Relaxed structures from a DFT study of an O vacancy near the interface of amorphous Al2O3 on amorphous InGaZn4O7

They can include metastable forms and reference structures, such as a clean host or a free molecule. Learned potentials proposed many of the starting structures, and made any amorphous part.

A reaction's end (Al52Ga11H2In11O154Zn44, charge +2), relaxed in r2SCAN:
274
Lattice="11 0 0 0 11 0 0 0 25.5228" pbc="T T T"
Zn 0.508 1.179 0.113
Al 3.636 1.337 0.09
O 5.533 3.789 0.11
Zn 3.587 4.258 0.082
O 2.232 0.276 0.167
O 8.608 7.793 0.16
Al 10.607 4.479 0.258
Zn 10.58 7.981 0.369
Ga 6.705 0.543 0.469
Zn 5.226 8.82 0.456
In 7.618 5.882 0.631
O 7.065 9.773 0.576
O 3.33 8.798 0.725
O 3.152 5.769 1.197
Zn 8.703 2.275 1.421
O 6.072 7.247 1.431
O 3.977 1.929 1.735
Zn 1.286 5.966 1.678
O 10.487 1.55 1.829
O 7.863 3.986 2.026
O 10.948 4.48 2.037
O 6.943 1.353 2.105
O 0.764 7.772 2.058
In 7.809 8.478 2.118
In 5.85 3.204 2.17
Zn 4.5 6.59 2.365
Zn 2.378 8.862 2.484
O 8.728 6.609 2.552
Zn 10.732 10.911 2.816
Ga 3.043 0.905 3.009
O 9.543 9.398 2.993
Zn 0.404 2.857 3.089
O 1.69 10.623 3.073
O 4.947 4.898 3.212
Zn 10.486 7.686 3.541
In 8.971 4.843 3.631
O 3.793 7.941 3.597
O 6.953 9.588 3.64
O 4.418 0.028 3.836
Zn 6.327 0.609 3.827
O 2.178 2.394 3.823
O 5.627 2.564 4.306
In 3.704 3.633 4.382
Zn 5.319 8.909 4.45
Ga 8.643 10.023 4.615
O 10.297 3.436 4.672
O 10.286 0.171 4.824
Zn 5.728 5.701 4.848
O 2.209 5.409 4.949
O 0.878 8.373 4.907
O 9.953 6.32 5.047
Zn 2.62 7.527 5.076
Zn 1.036 10.327 5.155
O 7.567 4.999 5.267
O 7.659 0.438 5.372
O 6.314 7.345 5.573
Zn 4.274 0.433 5.729
H 2.845 5.34 5.701
In 0.31 4.855 5.809
O 8.881 8.64 5.81
Ga 8.097 6.864 5.93
Zn 9.449 1.493 5.994
O 4.518 4.596 6.038
O 2.425 0.188 6.207
In 6.521 3.19 6.172
O 5.094 9.717 6.197
In 10.698 7.957 6.656
H 1.541 3.628 6.933
O 3.25 7.728 6.874
Zn 6.648 10.771 6.925
O 5.389 1.45 6.983
O 8.253 2.463 7.164
Zn 5.344 8.146 7.29
Zn 1.547 1.347 7.356
O 0.531 6.141 7.474
O 0.737 9.474 7.548
Zn 2.763 9.554 7.502
O 10.709 1.46 7.663
O 8.724 6.896 7.742
Zn 4.657 5.062 7.957
O 6.244 4.022 8.138
Zn 2.318 6.782 8.248
O 6.723 9.584 8.447
O 5.554 6.707 8.539
Zn 4.299 1.185 8.575
Zn 9.715 2.862 8.611
Ga 1.894 3.818 8.573
Zn 10.95 10.771 8.722
Zn 7.023 2.387 8.825
O 2.583 2.122 8.855
Zn 7.262 5.62 8.867
O 3.822 10.325 8.935
Zn 10.184 5.724 8.998
O 3.073 5.095 9.075
In 8.321 8.492 9.207
O 8.743 4.468 9.354
O 0.339 3.974 9.473
O 9.451 10.14 9.761
O 5.709 1.404 9.927
O 2.329 7.734 9.858
O 8.556 2.047 10.102
Zn 5.68 10.217 10.105
O 10.384 7.176 10.251
O 1.149 10.988 10.27
O 7.485 7.055 10.443
Zn 5.476 7.249 10.401
In 2.825 9.606 10.718
Ga 8.515 0.394 10.891
In 2.132 1.689 11.02
Ga 8.398 3.689 11.14
Ga 1.033 7.279 11.056
O 4.741 8.824 11.242
O 6.569 3.918 11.326
Zn 3.43 5.101 11.269
Ga 5.389 2.478 11.387
O 3.674 3.178 11.43
Zn 0.383 4.402 11.44
O 7.132 10.372 11.394
Zn 10.757 10.007 11.475
O 3.497 0.312 11.811
O 9.579 4.959 11.846
Zn 8.936 6.955 11.771
O 1.673 5.781 12.033
O 4.904 6.13 11.954
O 1.169 8.822 12.046
O 9.753 0.445 12.23
O 0.714 2.664 12.183
O 9.379 8.659 12.654
Zn 6.441 5.306 12.777
O 8.426 2.653 12.876
Zn 4.72 7.841 12.994
Zn 7.712 9.565 13.05
O 5.62 1.64 13.118
Ga 10.163 2.011 13.172
Al 4.124 0.525 13.42
O 7.972 6.239 13.61
Zn 10.985 8.58 13.713
Zn 9.634 5.289 13.811
O 2.985 7.529 13.862
Al 1.982 6.071 14.022
Ga 7.095 2.428 14.117
Zn 4.309 3.257 14.091
O 6.315 8.311 14.121
Zn 1.573 2.679 14.157
O 2.72 4.428 14.204
O 0.19 6.663 14.211
O 3.191 1.659 14.284
O 6.175 4.079 14.335
O 4.213 9.976 14.331
O 0.202 1.25 14.431
O 10.483 3.717 14.383
O 7.18 10.633 14.612
O 1.223 9.616 14.837
Al 2.843 8.91 14.937
Al 7.554 7.31 14.984
Al 5.763 9.753 15.269
Al 0.357 10.991 15.56
O 7.788 1.889 15.755
O 9.042 7.817 15.831
O 9.7 10.414 15.949
Al 8.118 0.18 15.968
O 4.341 5.699 16.006
O 1.79 5.992 15.96
Al 0.155 6.702 16.043
Al 10.73 3.763 16.104
Al 2.938 4.449 16.134
Al 5.884 4.77 16.063
O 4.578 3.249 16.152
O 1.473 3.254 16.246
O 6.838 6.359 16.262
O 5.302 0.15 16.558
O 10.07 5.406 16.57
O 3.181 8.393 16.579
O 6.356 8.89 16.713
O 7.372 4.139 16.989
Al 9.722 8.959 16.964
O 0.891 0.516 17.073
Al 4.824 1.782 17.096
O 0.319 8.177 17.063
O 9.835 2.845 17.241
Al 3.524 6.495 17.41
Al 1.595 1.989 17.515
Al 7.946 2.518 17.526
Al 8.502 5.386 17.517
O 7.722 0.026 17.719
Al 6.413 7.461 17.821
Al 1.913 8.632 17.817
O 3.27 1.55 17.933
O 3.054 4.729 17.921
Al 6.07 10.241 17.979
O 6.147 2.326 18.204
O 5.021 6.55 18.458
O 7.78 6.617 18.591
O 2.424 7.185 18.621
O 9.46 9.427 18.664
O 2.23 10.021 18.814
O 1.073 2.932 18.916
O 8.775 1.897 19.11
Al 10.175 3.081 19.089
O 9.154 4.58 19.078
O 5.975 8.819 19.102
Al 8.924 0.134 19.224
Al 3.324 0.338 19.218
O 5.079 0.128 19.316
Al 2.464 4.153 19.447
Al 5.728 3.113 19.704
Al 9.998 8.495 20.05
O 3.924 3.136 20.111
O 6.438 4.704 20.069
O 1.13 5.287 20.065
Al 8.184 5.626 20.144
Al 5.171 5.936 20.109
O 0.722 8.39 20.092
O 10.696 0.233 20.272
Al 2.006 6.946 20.318
Al 1.206 10.115 20.382
O 9.359 6.98 20.487
Al 5.01 8.661 20.581
O 7.746 10.796 20.553
O 3.547 5.616 20.68
Al 6.094 0.347 20.836
O 2.459 0.417 20.763
O 10.513 3.051 20.942
O 3.273 8.366 20.968
O 5.899 2.073 21.131
O 5.772 7.169 21.258
Al 0.536 4.391 21.428
Al 10.736 1.442 21.629
O 9.545 9.192 21.645
O 5.285 10.004 21.67
Al 4.274 2.634 21.836
O 8.328 5.563 22.023
O 2.128 3.762 22.074
O 1.786 6.661 22.156
Al 9.032 7.293 22.203
Al 8.41 10.493 22.213
O 1.077 9.902 22.311
Al 2.385 0.287 22.54
O 9.236 1.139 22.495
Al 3.225 5.333 22.494
Al 2.793 8.197 22.692
O 3.968 1.16 22.772
O 4.677 4.108 22.813
O 1.065 1.523 22.915
O 6.845 0.331 23.014
O 10.754 4.838 22.97
O 7.634 7.939 23.013
Al 5.95 7.275 23.113
O 7.524 3.38 23.337
Al 8.935 4.561 23.287
O 4.116 6.928 23.285
O 10.421 7.509 23.327
Al 10.636 9.324 23.328
Al 5.087 10.588 23.394
Al 7.909 1.675 23.524
O 3.263 9.879 23.531
Al 0.8 6.365 23.72
Al 1.614 3.189 23.755
O 8.987 9.97 23.876
Al 6.037 4.225 23.964
O 2.283 5.106 24.11
O 5.783 8.906 24.109
O 6.448 5.907 24.238
O 1.877 7.891 24.266
Al 7.735 8.914 24.538
O 2.97 2.681 24.772
O 0.319 3.055 25.026
O 0.319 9.684 25.033
O 5.072 0.424 25.113
O 9.006 4.701 25.071
Zn 3.295 6.88 25.135
Al 2.15 9.565 25.061
O 8.075 1.517 25.253
O 0.268 6.083 25.45

A reaction's end (Al52Ga11H2In11O154Zn44, charge +2), relaxed in r2SCAN:
274
Lattice="11 0 0 0 11 0 0 0 25.5228" pbc="T T T"
O 2.2 0.319 0.028
Zn 0.578 1.347 0.132
Al 3.632 1.357 0.051
O 5.555 3.904 0.145
Zn 3.609 4.369 0.07
Zn 2.387 6.853 0.193
O 8.591 7.779 0.158
Zn 5.093 8.679 0.342
Al 10.675 4.615 0.351
Ga 6.668 0.498 0.476
Zn 10.548 7.926 0.457
In 7.552 5.848 0.63
O 7.012 9.733 0.561
O 3.208 8.801 0.755
Zn 8.682 2.259 1.381
O 5.992 7.248 1.371
O 3.008 5.596 1.457
O 3.975 1.895 1.711
O 10.489 1.571 1.813
O 7.841 3.911 2.024
O 6.917 1.318 2.1
In 7.75 8.454 2.094
In 5.815 3.173 2.187
O 10.855 4.498 2.155
O 0.847 7.638 2.157
Zn 4.484 6.569 2.341
Zn 1.352 5.76 2.54
O 8.534 6.546 2.505
Zn 2.403 8.868 2.562
Zn 10.716 10.89 2.707
O 9.558 9.362 2.947
Ga 3.082 0.948 3.041
O 1.697 10.661 3.011
Zn 0.385 2.799 3.146
O 5.02 4.919 3.205
In 8.943 4.817 3.576
Zn 10.557 7.778 3.61
O 3.8 7.904 3.632
O 6.973 9.579 3.641
Zn 6.316 0.608 3.825
O 2.198 2.417 3.854
O 4.409 10.985 3.852
O 5.534 2.541 4.296
In 3.613 3.846 4.391
O 1.99 5.421 4.441
Zn 5.307 8.922 4.43
Ga 8.669 10.033 4.575
O 10.325 0.186 4.748
O 10.295 3.395 4.74
Zn 5.832 5.733 4.786
O 9.916 6.384 4.932
O 0.957 8.385 4.995
Zn 1.099 10.352 4.985
Zn 2.65 7.284 5.091
O 7.696 0.451 5.319
O 7.629 4.979 5.265
O 6.403 7.373 5.53
In 0.31 4.965 5.642
Zn 4.3 0.45 5.743
O 8.958 8.702 5.824
Zn 9.473 1.547 5.885
Ga 8.175 6.899 5.873
O 4.661 4.635 5.994
In 6.509 3.199 6.113
O 2.424 0.096 6.168
O 5.12 9.707 6.204
H 2.287 4.328 6.576
In 10.753 8.021 6.72
H 2.228 3.635 6.875
O 3.284 7.636 6.876
Zn 6.716 10.755 6.889
O 5.495 1.407 6.979
O 8.269 2.439 7.11
Zn 1.544 1.36 7.239
Zn 5.396 8.127 7.243
O 0.59 6.104 7.378
Zn 2.8 9.49 7.381
O 10.737 1.442 7.646
O 8.816 6.896 7.684
Zn 4.786 5.125 7.866
O 0.829 9.327 7.856
O 6.354 4.034 8.128
O 2.834 2.302 8.224
Zn 2.337 6.69 8.242
Zn 4.298 1.092 8.523
Zn 9.701 2.813 8.531
O 5.724 6.734 8.488
O 6.828 9.639 8.466
Zn 7.005 2.3 8.711
Zn 7.445 5.59 8.75
Zn 0.038 10.816 8.779
O 3.839 10.236 8.862
Zn 10.452 5.617 8.995
O 3.321 5.183 9.128
In 8.417 8.482 9.135
O 8.951 4.439 9.327
Ga 2.481 3.594 9.434
O 0.709 4.024 9.593
O 9.503 10.15 9.794
O 5.706 1.394 9.874
O 2.423 7.51 9.999
O 8.541 2.05 10.07
Zn 5.707 10.211 10.096
O 10.403 7.153 10.197
O 1.22 0.053 10.359
O 7.608 7.027 10.38
Zn 5.67 7.243 10.363
In 2.855 9.544 10.608
Ga 8.501 0.404 10.864
O 3.464 3.051 10.997
Zn 3.381 5.872 11.028
Ga 8.396 3.683 11.101
Ga 0.957 7.308 11.111
Ga 5.298 2.536 11.242
O 4.786 8.751 11.158
O 6.542 3.926 11.294
O 7.107 10.435 11.433
Zn 0.392 4.434 11.493
Zn 10.734 10.018 11.498
In 2.074 1.479 11.625
O 3.718 0.152 11.687
Zn 8.947 6.945 11.77
O 9.555 4.961 11.873
O 4.984 6.183 11.983
O 1.178 8.865 12.034
O 1.66 5.851 12.111
O 9.689 0.424 12.269
O 0.541 2.697 12.255
O 9.397 8.64 12.678
Zn 6.455 5.262 12.799
O 8.356 2.663 12.87
Zn 4.804 7.915 12.974
O 5.501 1.795 13.08
Zn 7.777 9.669 13.066
Ga 10.055 2.005 13.222
Al 4.179 0.508 13.318
O 7.957 6.26 13.624
O 2.915 1.666 13.657
Zn 9.638 5.33 13.842
Zn 10.99 8.569 13.756
O 3.059 7.57 13.876
Zn 4.234 3.257 14.039
Ga 7.049 2.431 14.131
Al 2.043 6.105 14.054
O 6.366 8.44 14.108
O 2.666 4.421 14.224
Zn 1.414 2.793 14.261
O 0.251 6.666 14.29
O 6.148 4.082 14.402
O 4.227 10.071 14.362
O 0.126 1.268 14.47
O 10.396 3.745 14.483
O 7.157 10.798 14.588
O 1.235 9.658 14.812
Al 2.865 8.963 14.94
Al 7.593 7.408 14.955
Al 5.794 9.842 15.294
Al 0.33 10.994 15.575
O 7.789 1.968 15.769
O 9.092 7.824 15.813
O 9.667 10.423 15.945
Al 8.116 0.253 15.988
O 4.202 2.929 15.963
Al 6.035 4.941 16.027
O 1.912 6.041 16.028
O 4.375 5.521 16.051
Al 0.259 6.72 16.119
Al 10.684 3.78 16.194
Al 2.96 4.327 16.168
O 6.739 6.543 16.185
O 1.409 3.245 16.296
O 5.286 0.169 16.592
O 3.211 8.463 16.575
O 10.174 5.448 16.693
O 6.513 9.016 16.711
O 7.446 4.26 16.972
Al 9.723 8.972 16.974
O 0.879 0.514 17.081
Al 4.731 1.766 17.13
O 0.352 8.238 17.074
O 9.785 2.871 17.324
Al 3.479 6.421 17.396
Al 1.555 1.981 17.596
Al 7.902 2.567 17.554
Al 8.629 5.398 17.638
O 7.726 0.178 17.742
Al 6.408 7.529 17.787
Al 1.963 8.679 17.835
O 3.057 4.665 17.95
O 3.219 1.538 18.021
Al 6.102 10.32 18.011
O 6.065 2.474 18.124
O 5.01 6.581 18.4
O 7.77 6.645 18.547
O 2.408 7.188 18.606
O 9.438 9.479 18.656
O 2.249 10.041 18.873
O 1.032 2.947 18.968
O 5.922 8.865 19.052
O 8.689 1.982 19.195
Al 10.143 3.096 19.187
O 9.168 4.627 19.177
O 5.117 0.221 19.343
Al 8.928 0.21 19.263
Al 3.341 0.353 19.312
Al 2.477 4.176 19.516
Al 5.702 3.139 19.712
O 6.427 4.732 20.049
O 3.913 3.117 20.139
O 1.113 5.31 20.073
Al 5.162 5.969 20.054
O 0.705 8.432 20.136
Al 9.976 8.549 20.053
Al 8.132 5.675 20.189
O 10.667 0.298 20.254
Al 2 6.975 20.323
Al 1.171 10.162 20.431
O 9.29 7.048 20.463
O 3.551 5.603 20.634
Al 5.012 8.676 20.563
O 7.744 10.803 20.557
O 2.426 0.448 20.82
Al 6.118 0.388 20.908
O 10.512 3.061 21.011
O 3.283 8.36 20.966
O 5.918 2.122 21.145
O 5.839 7.191 21.168
Al 0.55 4.408 21.449
O 9.53 9.222 21.65
O 5.263 10.019 21.65
Al 10.751 1.446 21.696
Al 4.278 2.65 21.863
O 8.357 5.593 22.041
O 2.158 3.809 22.079
O 1.812 6.657 22.141
Al 9.021 7.341 22.191
Al 8.401 10.498 22.226
O 0.934 10.101 22.369
O 9.23 1.138 22.518
Al 3.277 5.368 22.51
Al 2.346 0.341 22.603
Al 2.949 8.103 22.733
O 3.964 1.172 22.786
O 4.703 4.113 22.82
O 6.819 0.361 22.96
O 1.066 1.633 22.985
O 10.779 4.872 22.987
O 7.618 7.984 22.989
Al 5.96 7.262 23.066
O 4.194 6.872 23.158
Al 8.956 4.615 23.339
O 10.413 7.533 23.295
O 7.559 3.412 23.383
Al 10.605 9.347 23.388
Al 5.055 10.584 23.382
Al 7.894 1.691 23.522
O 3.242 9.871 23.495
Al 0.781 6.397 23.654
Al 1.651 3.297 23.795
O 8.956 9.983 23.9
Al 6.051 4.253 23.97
O 2.309 5.14 24.129
O 5.747 8.909 24.069
O 6.52 5.92 24.193
O 1.906 7.902 24.207
Al 7.712 8.904 24.549
O 3.02 2.747 24.779
Al 2.114 9.577 25.022
O 5.054 0.423 25.088
O 0.398 3.198 25.119
O 9.075 4.771 25.119
O 0.292 9.582 25.109
O 8.026 1.488 25.245
O 0.367 6.177 25.453

A reaction's end (Al52Ga11H2In11O154Zn44, charge +2), relaxed in HSE06:
274
Lattice="11 0 0 0 11 0 0 0 25.5228" pbc="T T T"
O 2.229 0.276 0.127
Zn 0.529 1.216 0.105
Al 3.639 1.329 0.06
O 5.54 3.778 0.097
Zn 3.599 4.248 0.064
Al 10.626 4.497 0.216
O 8.614 7.806 0.154
Zn 10.593 7.981 0.349
Ga 6.706 0.545 0.449
Zn 5.231 8.824 0.436
In 7.637 5.899 0.617
O 7.07 9.778 0.56
O 3.328 8.804 0.698
O 3.167 5.768 1.172
Zn 8.707 2.279 1.401
O 6.079 7.255 1.411
Zn 1.298 5.968 1.649
O 3.982 1.915 1.705
O 10.498 1.558 1.817
O 7.871 3.986 2.02
O 10.986 4.487 1.978
O 6.936 1.357 2.084
O 0.77 7.765 2.056
In 7.811 8.481 2.098
In 5.867 3.208 2.151
Zn 4.507 6.587 2.347
O 8.7 6.601 2.53
Zn 2.384 8.866 2.462
Zn 10.721 10.924 2.811
Ga 3.049 0.917 2.99
O 9.537 9.397 2.986
Zn 0.419 2.896 3.061
O 1.694 10.636 3.057
O 4.957 4.893 3.194
Zn 10.499 7.704 3.537
In 8.947 4.861 3.627
O 3.795 7.939 3.588
O 6.957 9.581 3.62
O 4.414 0.062 3.84
Zn 6.324 0.616 3.815
O 2.205 2.417 3.796
O 5.652 2.586 4.298
In 3.733 3.629 4.362
Zn 5.336 8.891 4.444
O 10.323 3.519 4.617
Ga 8.632 10.005 4.604
O 10.272 0.16 4.821
Zn 5.743 5.675 4.85
O 0.886 8.382 4.915
O 2.216 5.419 4.954
O 9.936 6.351 5.035
Zn 2.629 7.525 5.08
Zn 1.039 10.337 5.118
O 7.576 4.994 5.276
O 7.649 0.412 5.372
O 6.315 7.332 5.565
Zn 4.231 0.4 5.735
H 2.865 5.316 5.686
In 0.315 4.898 5.778
O 8.875 8.646 5.82
Ga 8.094 6.87 5.929
O 4.502 4.594 6.02
Zn 9.406 1.402 6.058
O 2.383 0.186 6.224
In 6.513 3.17 6.18
O 5.088 9.704 6.181
In 10.691 7.965 6.639
H 1.499 3.608 6.931
O 3.231 7.738 6.888
Zn 6.606 10.774 6.922
O 5.35 1.448 6.971
O 8.222 2.436 7.178
Zn 1.519 1.385 7.345
Zn 5.311 8.136 7.284
O 0.5 6.147 7.456
Zn 2.715 9.555 7.53
O 0.709 9.435 7.593
O 10.681 1.43 7.686
O 8.699 6.907 7.746
Zn 4.651 5.069 7.948
O 6.236 4.027 8.118
Zn 2.286 6.788 8.259
O 5.553 6.709 8.545
O 6.699 9.606 8.46
Zn 4.278 1.188 8.582
Zn 9.698 2.851 8.629
Ga 1.874 3.819 8.583
Zn 10.944 10.749 8.752
O 2.552 2.124 8.864
Zn 7.005 2.413 8.852
Zn 7.261 5.627 8.855
O 3.794 10.331 8.944
O 3.055 5.095 9.04
Zn 10.171 5.726 9.009
In 8.278 8.504 9.181
O 8.724 4.463 9.368
O 0.322 3.98 9.477
O 9.425 10.117 9.768
O 5.686 1.416 9.934
O 2.333 7.734 9.875
O 8.54 2.047 10.12
Zn 5.671 10.232 10.13
O 10.414 7.137 10.29
O 1.147 10.977 10.29
O 7.492 7.079 10.439
Zn 5.478 7.247 10.412
In 2.82 9.605 10.727
Ga 8.515 0.39 10.896
In 2.125 1.674 11.03
Ga 1.056 7.268 11.082
Ga 8.389 3.684 11.157
O 4.732 8.825 11.245
Zn 3.435 5.086 11.327
Ga 5.376 2.466 11.408
O 3.664 3.165 11.423
O 6.564 3.898 11.357
O 7.123 10.402 11.42
Zn 0.37 4.399 11.455
Zn 10.741 9.976 11.481
O 3.488 0.309 11.826
Zn 8.943 6.963 11.766
O 9.565 4.946 11.866
O 4.914 6.133 11.969
O 1.679 5.769 12.057
O 1.174 8.816 12.06
O 9.765 0.447 12.216
O 0.715 2.655 12.184
O 9.388 8.663 12.67
Zn 6.442 5.297 12.803
O 8.433 2.642 12.901
Zn 4.716 7.851 13.002
O 5.609 1.642 13.14
Zn 7.717 9.572 13.06
Ga 10.169 1.997 13.171
Al 4.112 0.524 13.433
O 7.972 6.245 13.626
Zn -0.001 8.573 13.731
Zn 9.637 5.292 13.829
O 2.986 7.533 13.885
Ga 7.098 2.42 14.134
Zn 4.309 3.239 14.138
Al 1.992 6.071 14.054
O 6.319 8.32 14.128
Zn 1.563 2.686 14.173
O 2.729 4.43 14.227
O 0.204 6.663 14.239
O 3.178 1.656 14.287
O 4.213 9.979 14.349
O 0.191 1.251 14.445
O 10.506 3.726 14.396
O 6.176 4.066 14.357
O 7.187 10.636 14.629
O 1.227 9.626 14.859
Al 7.548 7.315 14.996
Al 2.841 8.914 14.957
Al 5.769 9.758 15.277
Al 0.359 0.001 15.579
O 7.79 1.884 15.775
O 9.028 7.825 15.847
Al 8.117 0.176 15.989
O 4.342 5.689 16.021
O 1.801 5.992 15.984
O 9.703 10.418 15.965
Al 10.743 3.771 16.113
Al 5.887 4.768 16.077
Al 0.171 6.699 16.064
O 4.584 3.242 16.179
Al 2.946 4.446 16.154
O 1.481 3.26 16.262
O 6.824 6.361 16.264
O 5.313 0.152 16.57
O 10.076 5.413 16.579
O 3.176 8.39 16.593
O 6.349 8.888 16.718
O 7.379 4.145 16.993
Al 9.722 8.959 16.969
O 0.892 0.537 17.083
Al 4.837 1.776 17.123
O 0.317 8.175 17.071
O 9.84 2.867 17.248
Al 3.521 6.493 17.416
Al 1.605 1.999 17.531
Al 7.956 2.529 17.531
Al 8.516 5.378 17.53
O 7.726 0.009 17.732
Al 6.413 7.456 17.819
Al 1.909 8.627 17.827
O 3.276 1.544 17.944
O 3.062 4.728 17.936
Al 6.077 10.234 17.982
O 6.161 2.331 18.217
O 5.017 6.559 18.463
O 7.778 6.609 18.587
O 2.419 7.18 18.623
O 9.472 9.429 18.666
O 2.225 10.019 18.813
O 1.081 2.941 18.926
O 8.79 1.892 19.096
Al 10.182 3.082 19.091
O 9.155 4.579 19.087
O 5.986 8.816 19.102
Al 8.931 0.132 19.224
Al 3.328 0.325 19.217
O 5.083 0.123 19.313
Al 2.476 4.16 19.464
Al 5.734 3.118 19.712
Al 10.005 8.5 20.05
O 3.936 3.138 20.116
O 6.439 4.708 20.069
O 1.135 5.29 20.067
Al 8.183 5.632 20.142
Al 5.175 5.939 20.106
O 0.729 8.394 20.096
O 10.695 0.235 20.267
Al 2.012 6.945 20.317
Al 1.202 10.121 20.382
O 9.351 6.991 20.477
Al 5.024 8.658 20.577
O 7.753 10.803 20.551
O 3.554 5.611 20.674
Al 6.101 0.347 20.83
O 2.463 0.413 20.755
O 10.517 3.048 20.94
O 3.29 8.359 20.959
O 5.905 2.07 21.129
O 5.781 7.168 21.255
Al 0.54 4.388 21.419
Al 10.745 1.438 21.623
O 9.543 9.194 21.639
O 5.295 10.004 21.66
Al 4.284 2.631 21.834
O 8.336 5.568 22.012
O 2.135 3.767 22.058
O 1.804 6.66 22.144
Al 9.036 7.299 22.192
Al 8.419 10.501 22.206
O 1.063 9.933 22.303
Al 2.386 0.289 22.529
O 9.245 1.14 22.492
Al 3.232 5.328 22.485
Al 2.828 8.181 22.68
O 3.971 1.157 22.764
O 4.684 4.101 22.813
O 1.077 1.535 22.896
O 6.853 0.333 23.002
O 10.758 4.845 22.954
O 7.643 7.931 23.015
Al 5.963 7.269 23.107
O 7.538 3.385 23.332
Al 8.941 4.572 23.277
O 4.132 6.919 23.277
O 10.431 7.512 23.299
Al 10.641 9.324 23.314
Al 5.093 10.586 23.378
Al 7.916 1.678 23.511
O 3.269 9.874 23.505
Al 1.622 3.194 23.733
Al 0.808 6.371 23.691
O 8.992 9.97 23.864
Al 6.049 4.223 23.959
O 2.291 5.104 24.093
O 5.791 8.905 24.092
O 6.459 5.902 24.236
O 1.888 7.894 24.232
Al 7.741 8.917 24.526
O 2.961 2.677 24.763
O 0.319 3.067 24.989
Al 2.151 9.564 25.027
O 0.325 9.664 25.014
O 5.076 0.417 25.095
O 9.015 4.718 25.057
Zn 3.283 6.881 25.116
O 8.07 1.52 25.238
O 0.282 6.101 25.417
